Relaxed structures: R-3c RhF3(10-14) on Fm-3m CaO(100)

2 cells of RhF3(10-14) on 6 of CaO(100), with [1-210] along [001]; the film is strained by +0.1% and −0.9% in the plane and +0.9% along its normal. The learned potential PET-MAD placed the film on the substrate, for up to three pairs of terminations. DFT then relaxed up to 6 Å on each side of the interface, with the rest of the substrate held and the rest of the film rigid, and the same atoms of each slab alone.

The interface (48 Ca, 108 F, 48 O and 36 Rh atoms), relaxed in r2SCAN+rVV10:
240
Lattice="3.3892 3.3892 0 -10.1675 10.1675 0 0 0 56" pbc="T T F"
O -0.001 3.386 7.009
Ca -1.694 5.081 6.978
Ca 1.695 5.081 6.978
O -3.39 6.775 7.009
O -0.001 6.775 7.009
Ca -5.083 8.47 6.978
Ca -1.694 8.47 6.978
O -6.779 10.165 7.009
O -3.39 10.165 7.009
Ca -8.472 11.859 6.978
Ca -5.083 11.859 6.978
O -6.779 13.554 7.009
Ca 0.001 -0.001 9.344
Ca -3.388 3.388 9.344
Ca 0.001 3.388 9.344
Ca -6.778 6.777 9.344
Ca -3.389 6.777 9.344
Ca -6.778 10.166 9.344
O 1.694 1.694 9.354
O -1.695 5.084 9.354
O 1.694 5.084 9.354
O -5.085 8.473 9.354
O -1.695 8.473 9.354
O -5.085 11.862 9.354
O 0 0 11.735
Ca -1.695 1.695 11.735
Ca 1.695 1.695 11.735
O -3.389 3.389 11.735
O 0 3.389 11.735
Ca -5.084 5.084 11.735
Ca -1.695 5.084 11.735
O -6.778 6.778 11.735
O -3.389 6.778 11.735
Ca -8.473 8.473 11.735
Ca -5.084 8.473 11.735
O -6.778 10.167 11.735
Ca 0 0 14.132
O -1.695 1.695 14.132
O 1.695 1.695 14.132
Ca -3.389 3.389 14.132
Ca 0 3.389 14.132
O -5.084 5.084 14.132
O -1.695 5.084 14.132
Ca -6.778 6.778 14.132
Ca -3.389 6.778 14.132
O -8.473 8.473 14.132
O -5.084 8.473 14.132
Ca -6.778 10.167 14.132
O 0 0 16.528
Ca -1.695 1.695 16.528
Ca 1.695 1.695 16.528
O -3.389 3.389 16.528
O 0 3.389 16.528
Ca -5.084 5.084 16.528
Ca -1.695 5.084 16.528
O -6.778 6.778 16.528
O -3.389 6.778 16.528
Ca -8.473 8.473 16.528
Ca -5.084 8.473 16.528
O -6.778 10.167 16.528
Ca 0 0 18.925
O -1.695 1.695 18.925
O 1.695 1.695 18.925
Ca -3.389 3.389 18.925
Ca 0 3.389 18.925
O -5.084 5.084 18.925
O -1.695 5.084 18.925
Ca -6.778 6.778 18.925
Ca -3.389 6.778 18.925
O -8.473 8.473 18.925
O -5.084 8.473 18.925
Ca -6.778 10.167 18.925
O 0.004 0.012 21.185
Ca 1.678 1.729 21.197
O -3.392 10.168 21.247
O -0.011 3.379 21.349
Ca -1.699 5.04 21.265
Ca -8.438 8.53 21.32
Ca -5.1 8.482 21.276
O -6.74 10.233 21.303
Ca 1.735 5.026 21.359
O -0.021 6.757 21.381
O -3.456 6.687 21.485
Ca -1.8 8.441 21.491
O -8.49 8.879 23.5
O 1.736 4.996 23.555
Ca -6.926 10.617 23.618
O -1.808 8.062 23.75
Ca 0.042 3.307 23.892
Ca 0.088 6.551 23.856
Ca -3.38 6.382 23.956
O -1.627 4.808 24.364
Ca 0.1 0.122 24.458
O 1.831 2.006 24.514
Ca -7.173 7.544 24.849
O -5.798 9.363 24.893
F -4.983 6.949 25.492
F -0.319 1.783 25.84
F -0.515 6.738 25.905
F -5.552 11.798 25.955
F 0.639 4.146 26.217
Rh -1.166 5.013 26.445
Rh 1.404 2.293 26.532
F -2.961 5.798 26.49
Rh -3.497 7.686 26.607
F -7.978 10.635 26.631
Rh -6.053 10.097 26.722
F -4.125 9.563 26.778
F -1.78 3.298 27.359
F -7.082 13.229 27.405
F -1.857 8.24 27.491
F -6.69 8.373 27.48
F -0.78 5.664 28.33
F 0.67 2.208 28.401
F -4.404 7.29 28.354
F -5.939 10.94 28.548
Rh 0.003 0.529 29.214
Rh -2.547 3.045 29.184
F 1.538 4.593 29.174
F -3.2 4.923 29.196
Rh -5.029 5.643 29.245
F -8.308 10.003 29.249
Rh -7.6 8.154 29.263
F -3.504 9.697 29.299
F -0.904 3.7 30.105
F -2.292 7.378 30.111
F -5.92 8.77 30.111
F -7.41 12.438 30.104
F 0.286 1.358 31.006
F 0.052 6.189 31.006
F -4.798 6.441 31.006
F -5.032 11.273 31.006
Rh 1.943 2.001 31.879
F 1.256 3.853 31.884
Rh -0.6 4.543 31.879
F -2.455 5.232 31.869
Rh -3.141 7.085 31.879
F -3.828 8.937 31.884
Rh -5.683 9.627 31.879
F -7.539 10.316 31.869
F -1.25 2.896 32.752
F -1.485 7.729 32.752
F -6.334 7.98 32.752
F -6.569 12.813 32.752
F 1.135 1.717 33.663
F -0.326 5.359 33.663
F -3.949 6.801 33.663
F -5.41 10.442 33.663
Rh -2.058 2.613 34.535
F 2.017 4.15 34.526
F -2.745 4.465 34.54
Rh -4.601 5.155 34.536
Rh -7.142 7.696 34.535
F -3.067 9.233 34.526
F -7.829 9.549 34.54
Rh -9.684 10.239 34.536
F -0.402 3.257 35.408
F -1.862 6.897 35.409
F -5.486 8.341 35.408
F -6.946 11.981 35.409
F 0.757 0.887 36.319
F 0.523 5.718 36.319
F -4.327 5.97 36.319
F -4.561 10.802 36.319
F 1.727 3.382 37.197
Rh -0.129 4.072 37.192
F -1.984 4.761 37.182
Rh -2.67 6.614 37.192
F -3.357 8.466 37.197
Rh -5.212 9.156 37.192
F -7.068 9.845 37.182
Rh -7.753 11.697 37.192
F -0.779 2.425 38.065
F -1.014 7.258 38.065
F -5.863 7.509 38.065
F -6.098 12.342 38.065
F 0.145 4.888 38.976
F -3.478 6.33 38.976
F -4.939 9.971 38.976
F -8.562 11.414 38.976
Rh -1.587 2.142 39.848
F 2.488 3.678 39.839
Rh -4.13 4.684 39.849
Rh -6.671 7.225 39.848
F -2.596 8.762 39.839
Rh -9.213 9.768 39.849
F -2.274 3.994 39.853
F -7.358 9.078 39.853
F 0.069 2.786 40.721
F -1.391 6.426 40.722
F -5.015 7.87 40.721
F -6.475 11.509 40.722
F 0.994 5.247 41.632
F -3.856 5.499 41.633
F -4.09 10.331 41.632
F -8.94 10.583 41.633
F 2.198 2.911 42.51
Rh 0.342 3.601 42.505
F -1.513 4.29 42.495
Rh -2.199 6.142 42.505
F -2.886 7.995 42.51
Rh -4.741 8.685 42.505
F -6.597 9.374 42.495
Rh -7.282 11.226 42.505
F -0.308 1.954 43.378
F -0.543 6.787 43.378
F -5.392 7.038 43.378
F -5.627 11.871 43.378
F 0.621 4.43 44.281
F -3.026 5.858 44.279
F -4.463 9.514 44.281
F -8.11 10.941 44.279
Rh -1.127 1.691 45.173
F 2.942 3.219 45.179
F -1.819 3.541 45.18
Rh -3.679 4.222 45.173
Rh -6.211 6.775 45.173
F -2.141 8.302 45.179
F -6.903 8.625 45.18
Rh -8.763 9.305 45.173
F 0.527 2.334 46.07
F -0.929 5.953 46.069
F -4.557 7.418 46.07
F -6.012 11.037 46.069
F 1.426 4.806 46.923
F -3.409 5.056 46.923
F -3.658 9.89 46.923
F -8.492 10.14 46.923
Rh 0.807 3.118 47.845
Rh -1.719 5.676 47.841
Rh -4.277 8.202 47.845
Rh -6.802 10.759 47.841
F -1.055 3.814 47.946
F -2.416 7.536 47.937
F -6.139 8.898 47.946
F -7.5 12.619 47.937
F 0.292 1.688 48.941
F -4.791 6.771 48.941
F -0.301 6.186 48.955
F -5.385 11.27 48.955

The strained slab of R-3c RhF3(10-14) alone (108 F and 36 Rh atoms), relaxed in r2SCAN+rVV10:
144
Lattice="3.3892 3.3892 0 -10.1675 10.1675 0 0 0 38.4" pbc="T T F"
F -0.063 1.916 7.538
F -0.575 6.488 7.537
F -5.147 6.999 7.538
F -5.659 11.572 7.538
F 0.74 4.308 8.521
F -2.967 5.685 8.522
F -4.344 9.392 8.522
F -8.051 10.769 8.522
Rh 1.408 2.448 8.586
Rh -1.107 5.017 8.586
Rh -3.676 7.532 8.586
Rh -6.191 10.101 8.586
F -1.717 3.311 9.476
F -1.968 8.139 9.477
F -6.801 8.394 9.476
F -7.052 13.223 9.477
F 0.647 2.163 10.346
F -0.823 5.776 10.346
F -4.437 7.247 10.346
F -5.907 10.86 10.346
Rh 0.005 0.499 11.22
Rh -2.548 3.028 11.219
F 1.534 4.567 11.216
F -3.228 4.889 11.217
Rh -5.079 5.583 11.22
Rh -7.632 8.112 11.22
F -3.55 9.65 11.216
F -8.312 9.973 11.217
F -0.905 3.671 12.11
F -2.333 7.33 12.109
F -5.989 8.755 12.11
F -7.417 12.413 12.109
F 0.257 1.323 13.012
F 0.024 6.155 13.012
F -4.826 6.407 13.012
F -5.06 11.238 13.012
Rh 1.915 1.966 13.884
F 1.228 3.818 13.889
Rh -0.628 4.508 13.885
F -2.483 5.198 13.875
Rh -3.169 7.05 13.884
F -3.856 8.902 13.889
Rh -5.711 9.592 13.885
F -7.567 10.281 13.875
F -1.278 2.861 14.758
F -1.513 7.694 14.757
F -6.362 7.945 14.758
F -6.597 12.778 14.757
F 1.107 1.683 15.668
F -0.354 5.324 15.668
F -3.977 6.766 15.668
F -5.438 10.408 15.668
Rh -2.086 2.578 16.541
F 1.989 4.115 16.531
F -2.773 4.43 16.546
Rh -4.629 5.12 16.541
Rh -7.17 7.662 16.541
F -3.095 9.198 16.531
F -7.857 9.514 16.546
Rh -9.713 10.204 16.541
F -0.43 3.222 17.414
F -1.89 6.862 17.414
F -5.514 8.306 17.414
F -6.974 11.946 17.414
F 0.728 0.852 18.325
F 0.495 5.684 18.325
F -4.355 5.936 18.325
F -4.589 10.767 18.325
F 1.699 3.347 19.202
Rh -0.157 4.037 19.198
F -2.012 4.726 19.188
Rh -2.698 6.579 19.197
F -3.385 8.431 19.202
Rh -5.24 9.121 19.198
F -7.096 9.81 19.188
Rh -7.782 11.662 19.197
F -0.807 2.39 20.071
F -1.042 7.223 20.07
F -5.891 7.474 20.071
F -6.126 12.307 20.07
F 0.117 4.853 20.982
F -3.506 6.295 20.981
F -4.967 9.937 20.982
F -8.59 11.379 20.981
F 2.46 3.644 21.844
F -2.624 8.727 21.844
Rh -1.615 2.107 21.854
F -2.302 3.959 21.859
Rh -4.158 4.649 21.854
Rh -6.699 7.191 21.854
F -7.386 9.043 21.859
Rh -9.242 9.733 21.854
F 0.041 2.751 22.727
F -1.419 6.391 22.727
F -5.043 7.835 22.727
F -6.503 11.475 22.727
F 0.966 5.213 23.638
F -3.884 5.465 23.638
F -4.118 10.296 23.638
F -8.968 10.548 23.638
F 2.17 2.876 24.515
Rh 0.314 3.566 24.511
F -1.541 4.255 24.501
Rh -2.227 6.108 24.51
F -2.914 7.96 24.515
Rh -4.769 8.65 24.511
F -6.625 9.339 24.501
Rh -7.311 11.191 24.51
F -0.336 1.919 25.384
F -0.571 6.752 25.383
F -5.42 7.003 25.384
F -5.655 11.836 25.383
F 0.593 4.395 26.286
F -3.054 5.823 26.285
F -4.491 9.479 26.286
F -8.138 10.907 26.285
Rh -1.155 1.656 27.179
F 2.914 3.184 27.185
F -1.847 3.506 27.186
Rh -3.708 4.187 27.178
Rh -6.239 6.74 27.179
F -2.17 8.268 27.185
F -6.931 8.59 27.186
Rh -8.791 9.271 27.178
F 0.499 2.299 28.076
F -0.957 5.918 28.075
F -4.585 7.383 28.076
F -6.04 11.002 28.075
F 1.398 4.771 28.929
F -3.437 5.022 28.928
F -3.686 9.855 28.929
F -8.521 10.105 28.928
Rh -1.747 5.641 29.846
Rh -6.83 10.724 29.846
Rh 0.778 3.084 29.85
F -2.444 7.501 29.943
Rh -4.305 8.167 29.85
F -7.528 12.585 29.943
F -1.083 3.779 29.951
F -6.167 8.863 29.951
F 0.264 1.653 30.947
F -4.819 6.737 30.947
F -0.329 6.151 30.961
F -5.413 11.235 30.961

The interface (48 Ca, 108 F, 48 O and 36 Rh atoms), relaxed in r2SCAN+rVV10:
240
Lattice="3.3892 3.3892 0 -10.1675 10.1675 0 0 0 57.6" pbc="T T F"
Ca -1.694 5.081 7.228
Ca 1.695 5.081 7.228
Ca -5.083 8.47 7.228
Ca -1.694 8.47 7.228
Ca -8.472 11.859 7.228
Ca -5.083 11.859 7.228
O -0.001 3.386 7.259
O -3.39 6.775 7.259
O -0.001 6.775 7.259
O -6.779 10.165 7.259
O -3.39 10.165 7.259
O -6.779 13.554 7.259
Ca 0.001 -0.001 9.594
O 1.694 1.694 9.604
Ca -3.388 3.388 9.594
Ca 0.001 3.388 9.594
O -1.695 5.084 9.604
O 1.694 5.084 9.604
Ca -6.778 6.777 9.594
Ca -3.389 6.777 9.594
O -5.085 8.473 9.604
O -1.695 8.473 9.604
Ca -6.778 10.166 9.594
O -5.085 11.862 9.604
O 0 0 11.986
Ca -1.695 1.695 11.986
Ca 1.695 1.695 11.986
O -3.389 3.389 11.986
O 0 3.389 11.986
Ca -5.084 5.084 11.986
Ca -1.695 5.084 11.986
O -6.778 6.778 11.986
O -3.389 6.778 11.986
Ca -8.473 8.473 11.986
Ca -5.084 8.473 11.986
O -6.778 10.167 11.986
Ca 0 0 14.382
O -1.695 1.695 14.382
O 1.695 1.695 14.382
Ca -3.389 3.389 14.382
Ca 0 3.389 14.382
O -5.084 5.084 14.382
O -1.695 5.084 14.382
Ca -6.778 6.778 14.382
Ca -3.389 6.778 14.382
O -8.473 8.473 14.382
O -5.084 8.473 14.382
Ca -6.778 10.167 14.382
O 0 0 16.779
Ca -1.695 1.695 16.779
Ca 1.695 1.695 16.779
O -3.389 3.389 16.779
O 0 3.389 16.779
Ca -5.084 5.084 16.779
Ca -1.695 5.084 16.779
O -6.778 6.778 16.779
O -3.389 6.778 16.779
Ca -8.473 8.473 16.779
Ca -5.084 8.473 16.779
O -6.778 10.167 16.779
Ca 0 0 19.175
O -1.695 1.695 19.175
O 1.695 1.695 19.175
Ca -3.389 3.389 19.175
Ca 0 3.389 19.175
O -5.084 5.084 19.175
O -1.695 5.084 19.175
Ca -6.778 6.778 19.175
Ca -3.389 6.778 19.175
O -8.473 8.473 19.175
O -5.084 8.473 19.175
Ca -6.778 10.167 19.175
Ca 1.685 1.705 21.488
Ca -1.66 1.678 21.614
O 0.052 3.365 21.622
Ca -5.096 5.097 21.551
Ca -1.686 5.055 21.581
O -3.374 6.772 21.556
O -0.003 6.752 21.573
Ca -8.48 8.487 21.615
Ca -5.107 8.459 21.564
O -6.818 10.226 21.619
O -3.426 10.152 21.553
O -6.775 13.55 21.561
O -1.556 1.681 23.833
O -5.029 5.094 23.812
O -5.155 8.358 23.804
O -1.789 5.034 23.919
Ca -3.399 6.813 23.918
O -8.498 8.619 23.874
Ca -0.033 6.783 23.972
Ca -6.704 10.095 24.009
Ca -0.029 3.487 24.233
Ca -3.408 10.077 24.182
Ca 0.006 0.015 24.44
O -8.558 11.752 25.064
F 0.093 5.375 25.772
F -5.271 10.221 25.761
F -3.102 8.498 26.054
F 2.272 3.735 26.336
F -0.264 2.896 26.759
Rh 1.571 2.1 27.047
Rh -1.033 4.708 27.19
F -5.591 7.795 27.2
F -1.821 6.515 27.3
Rh -3.719 7.124 27.271
F -6.773 11.582 27.324
Rh -6.192 9.69 27.37
F -9.303 10.597 28.067
F 0.586 5.169 28.196
F -4.327 5.456 28.163
F -4.512 10.306 28.177
F -2.018 4.249 28.901
F 1.735 2.843 28.968
F -3.39 7.965 29.068
F -7.09 9.386 29.11
Rh -0.02 0.118 29.864
F -0.71 1.975 29.85
Rh -2.567 2.644 29.917
Rh -5.118 5.173 29.925
F -1.041 6.705 29.934
F -5.802 7.033 29.926
F -6.115 11.81 29.938
Rh -7.663 7.719 29.95
F 0.195 4.382 30.803
F -3.457 5.808 30.8
F -4.894 9.439 30.798
F -8.544 10.92 30.791
F 2.555 3.216 31.697
F -2.296 3.468 31.697
F -2.529 8.3 31.697
F -7.38 8.552 31.697
F 0.048 2.259 32.56
Rh -0.638 4.111 32.569
F -1.325 5.963 32.574
Rh -3.181 6.653 32.57
F -5.036 7.342 32.56
Rh -5.722 9.195 32.569
F -6.409 11.047 32.574
Rh -8.265 11.737 32.57
F 1.018 4.755 33.442
F -3.831 5.006 33.443
F -4.066 9.839 33.442
F -8.915 10.09 33.443
F 2.176 2.385 34.354
F -1.446 3.827 34.353
F -2.907 7.469 34.354
F -6.53 8.911 34.353
F -0.243 1.491 35.231
Rh -2.098 2.181 35.226
Rh -4.639 4.723 35.226
F -0.564 6.26 35.216
F -5.326 6.575 35.231
Rh -7.182 7.265 35.226
Rh -9.723 9.806 35.226
F -5.648 11.343 35.216
F 0.641 3.923 36.099
F -2.983 5.367 36.099
F -4.443 9.007 36.099
F -8.067 10.451 36.099
F -1.825 2.997 37.01
F -2.058 7.828 37.01
F -6.909 8.08 37.01
F -7.142 12.912 37.01
F 0.519 1.788 37.873
Rh -0.167 3.64 37.882
F -0.854 5.492 37.887
Rh -2.71 6.182 37.883
F -4.565 6.871 37.873
Rh -5.251 8.724 37.882
F -5.938 10.576 37.887
Rh -7.794 11.266 37.883
F 1.489 4.284 38.755
F -3.36 4.535 38.756
F -3.595 9.368 38.755
F -8.444 9.619 38.756
F -0.975 3.356 39.666
F -2.436 6.998 39.667
F -6.059 8.44 39.666
F -7.52 12.081 39.667
F 0.229 1.02 40.544
Rh -1.627 1.71 40.539
Rh -4.168 4.252 40.539
F -0.093 5.789 40.529
F -4.855 6.104 40.544
Rh -6.711 6.794 40.539
Rh -9.252 9.335 40.539
F -5.177 10.872 40.529
F 1.112 3.452 41.412
F -2.512 4.896 41.412
F -3.972 8.536 41.412
F -7.596 9.98 41.412
F -1.354 2.526 42.323
F -1.587 7.357 42.323
F -6.437 7.609 42.323
F -6.671 12.441 42.323
F 0.989 1.317 43.186
Rh 0.304 3.169 43.195
F -0.383 5.021 43.2
Rh -2.239 5.711 43.196
F -4.094 6.4 43.186
Rh -4.78 8.253 43.195
F -5.467 10.105 43.2
Rh -7.323 10.795 43.196
F 1.96 3.813 44.068
F -2.889 4.064 44.069
F -3.124 8.897 44.068
F -7.973 9.148 44.069
F -0.516 2.883 44.972
F -1.97 6.536 44.972
F -5.6 7.966 44.972
F -7.054 11.619 44.972
F 0.377 5.313 45.846
F -4.707 10.397 45.846
Rh -1.16 1.242 45.861
Rh -3.696 3.776 45.851
F -4.387 5.632 45.88
Rh -6.244 6.325 45.861
Rh -8.78 8.86 45.851
F -9.471 10.716 45.88
F 1.608 2.964 46.749
F -2.057 4.413 46.729
F -3.476 8.047 46.749
F -7.14 9.497 46.729
F -0.883 2.075 47.62
F -5.967 7.159 47.62
F -1.078 6.886 47.666
F -6.162 11.97 47.666
Rh 0.818 2.725 48.521
Rh -4.265 7.809 48.521
F 0.098 4.574 48.611
Rh -1.767 5.278 48.552
F -3.619 5.947 48.624
F -4.985 9.657 48.611
Rh -6.851 10.362 48.552
F -8.703 11.031 48.624
F 2.239 3.326 49.572
F -2.845 8.41 49.572
F -1.428 5.87 50.282
F -6.512 10.953 50.282

The strained slab of R-3c RhF3(10-14) alone (108 F and 36 Rh atoms), relaxed in r2SCAN+rVV10:
144
Lattice="3.3892 3.3892 0 -10.1675 10.1675 0 0 0 38.4" pbc="T T F"
F -0.499 4.912 6.822
F -5.583 9.995 6.822
F 2.098 3.563 7.601
F -2.986 8.646 7.601
F -0.378 2.755 8.53
F -1.759 6.464 8.549
F -5.462 7.839 8.53
F -6.842 11.548 8.549
Rh 1.48 2.096 8.591
Rh -1.075 4.596 8.565
Rh -3.604 7.18 8.591
Rh -6.159 9.68 8.565
F 0.531 5.267 9.427
F -4.553 10.351 9.427
F -4.243 5.465 9.477
F -9.326 10.549 9.477
F 1.721 2.841 10.359
F -1.9 4.29 10.403
F -3.363 7.925 10.359
F -6.983 9.373 10.403
Rh -0.002 0.09 11.226
F -0.7 1.944 11.211
Rh -2.556 2.639 11.24
Rh -5.086 5.174 11.226
F -1.016 6.712 11.249
F -5.784 7.028 11.211
Rh -7.64 7.722 11.24
F -6.1 11.796 11.249
F 0.212 4.357 12.114
F -3.442 5.809 12.113
F -4.872 9.44 12.114
F -8.526 10.893 12.113
F 2.575 3.194 13.017
F -2.275 3.446 13.017
F -2.509 8.278 13.017
F -7.359 8.53 13.017
F 0.068 2.237 13.88
Rh -0.618 4.09 13.889
F -1.305 5.942 13.894
Rh -3.16 6.632 13.889
F -5.016 7.321 13.88
Rh -5.702 9.173 13.889
F -6.389 11.026 13.894
Rh -8.244 11.716 13.889
F 1.038 4.734 14.762
F -3.811 4.985 14.763
F -4.046 9.818 14.762
F -8.895 10.068 14.763
F 2.197 2.364 15.673
F -1.426 3.806 15.673
F -2.887 7.447 15.673
F -6.51 8.89 15.673
Rh -2.078 2.16 16.546
Rh -4.619 4.701 16.546
F -0.544 6.238 16.536
Rh -7.161 7.244 16.546
Rh -9.703 9.785 16.546
F -5.628 11.322 16.536
F -0.222 1.47 16.55
F -5.306 6.554 16.55
F 0.661 3.902 17.419
F -2.963 5.346 17.419
F -4.423 8.986 17.419
F -8.047 10.43 17.419
F -1.804 2.975 18.33
F -2.038 7.807 18.33
F -6.888 8.059 18.33
F -7.121 12.891 18.33
F 0.539 1.766 19.193
Rh -0.147 3.619 19.202
F -0.834 5.471 19.207
Rh -2.689 6.161 19.203
F -4.545 6.85 19.193
Rh -5.231 8.702 19.202
F -5.918 10.555 19.207
Rh -7.773 11.245 19.203
F 1.509 4.263 20.075
F -3.34 4.514 20.076
F -3.575 9.347 20.075
F -8.424 9.597 20.076
F -0.955 3.335 20.986
F -2.416 6.976 20.986
F -6.039 8.419 20.986
F -7.5 12.06 20.986
F -0.073 5.767 21.849
F -5.157 10.851 21.849
F 0.249 0.999 21.863
Rh -1.607 1.689 21.859
Rh -4.148 4.23 21.859
F -4.835 6.083 21.863
Rh -6.69 6.773 21.859
Rh -9.232 9.314 21.859
F 1.132 3.431 22.732
F -2.492 4.875 22.732
F -3.952 8.515 22.732
F -7.576 9.959 22.732
F -1.333 2.504 23.643
F -1.567 7.336 23.643
F -6.417 7.588 23.643
F -6.65 12.42 23.643
F 1.01 1.295 24.506
Rh 0.324 3.148 24.515
F -0.363 5 24.52
Rh -2.218 5.69 24.515
F -4.074 6.379 24.506
Rh -4.76 8.231 24.515
F -5.447 10.084 24.52
Rh -7.302 10.774 24.515
F 1.98 3.792 25.388
F -2.869 4.043 25.389
F -3.104 8.876 25.388
F -7.953 9.126 25.389
F -0.496 2.861 26.292
F -1.95 6.514 26.292
F -5.579 7.945 26.292
F -7.034 11.598 26.292
Rh -1.14 1.22 27.181
Rh -3.676 3.755 27.171
F 0.398 5.292 27.166
F -4.367 5.61 27.2
Rh -6.224 6.304 27.181
Rh -8.759 8.838 27.171
F -4.686 10.375 27.166
F -9.45 10.694 27.2
F -2.036 4.392 28.049
F -7.12 9.476 28.049
F 1.629 2.942 28.069
F -3.455 8.026 28.069
F -0.863 2.054 28.94
F -5.947 7.138 28.94
F -1.058 6.865 28.986
F -6.142 11.948 28.986
Rh 0.839 2.704 29.84
Rh -4.245 7.787 29.84
F 0.119 4.552 29.931
Rh -1.746 5.257 29.872
F -3.599 5.926 29.944
F -4.965 9.636 29.931
Rh -6.83 10.34 29.872
F -8.683 11.01 29.944
F 2.259 3.305 30.892
F -2.824 8.389 30.892
F -1.408 5.848 31.602
F -6.492 10.932 31.602
